Relaxed point defects in Y2WO6 (P2/c)

Each is one defect in a periodic cell, named by the atoms that it adds and removes. Nearby atoms may have rearranged, and its site needn't be the most stable one. Unless it was free, the lattice is the bulk crystal's, which may come from another functional.

One O vacancy (O47W8Y16), relaxed in r2SCAN:
71
Lattice="7.6215 -5.3388 0.0002 7.6215 5.3388 0.0002 -18.0803 0 11.0028" pbc="T T T"
O 6.476 -3.462 0.504
O 6.471 1.897 0.511
O 10.156 0.079 0.748
Y 5.136 -1.654 0.845
Y 5.101 3.697 0.841
O 3.025 -2.444 1.114
O 3.029 2.771 1.096
W 1.328 -1.365 1.2
W 8.993 -1.319 1.222
O -0.39 -0.733 1.175
O 7.254 -0.735 1.196
O -2.814 -0.18 2.506
O 4.782 -0.178 2.486
O 0.962 2.617 2.493
O 1.003 -2.748 2.614
Y 3.1 -4.044 2.745
Y -0.69 0.978 2.717
Y 6.938 1.013 2.73
Y 3.082 1.26 2.775
O 1.419 -0.188 2.942
O 9.044 -0.197 2.949
O 5.267 -2.716 2.967
O 5.258 2.626 2.977
W -2.768 -1.299 4.241
W 4.859 -1.298 4.24
O 6.61 -0.727 4.232
O -1.019 -0.735 4.26
O 3.175 2.872 4.347
O 3.206 -2.453 4.361
Y 1.1 -1.644 4.625
Y 1.092 3.704 4.628
O -3.9 0.123 4.715
O 3.742 0.128 4.727
O -0.274 -3.452 4.976
O -0.23 1.879 4.954
O -2.574 -1.84 6.01
O -2.538 3.504 6.006
O -6.557 -0.092 6.256
O 1.095 -0.078 6.258
Y -3.888 1.69 6.34
Y -3.902 -3.657 6.353
O -5.991 -2.836 6.631
O -5.988 2.486 6.62
O -9.427 0.774 6.73
O -1.786 0.784 6.703
W -7.671 1.34 6.724
W -0.03 1.343 6.721
O -8.07 -2.592 8.013
O -11.857 0.221 8.031
O -4.222 0.224 8.001
O -8.065 2.755 7.985
Y -5.927 -1.236 8.238
Y -9.733 -0.95 8.245
Y -2.107 -0.942 8.222
Y -5.931 4.084 8.238
O -3.777 -2.574 8.494
O -7.633 0.212 8.475
O -0.001 0.216 8.454
O -3.785 2.769 8.474
O -2.429 0.801 9.75
W -11.825 1.345 9.75
W -4.189 1.341 9.74
O -5.871 -2.841 9.84
O -10.064 0.792 9.776
O -5.86 2.49 9.848
Y -7.958 -3.676 10.106
Y -7.952 1.681 10.121
O -12.98 -0.067 10.242
O -5.301 -0.092 10.212
O -9.141 3.635 10.383
O -9.277 -1.851 10.454
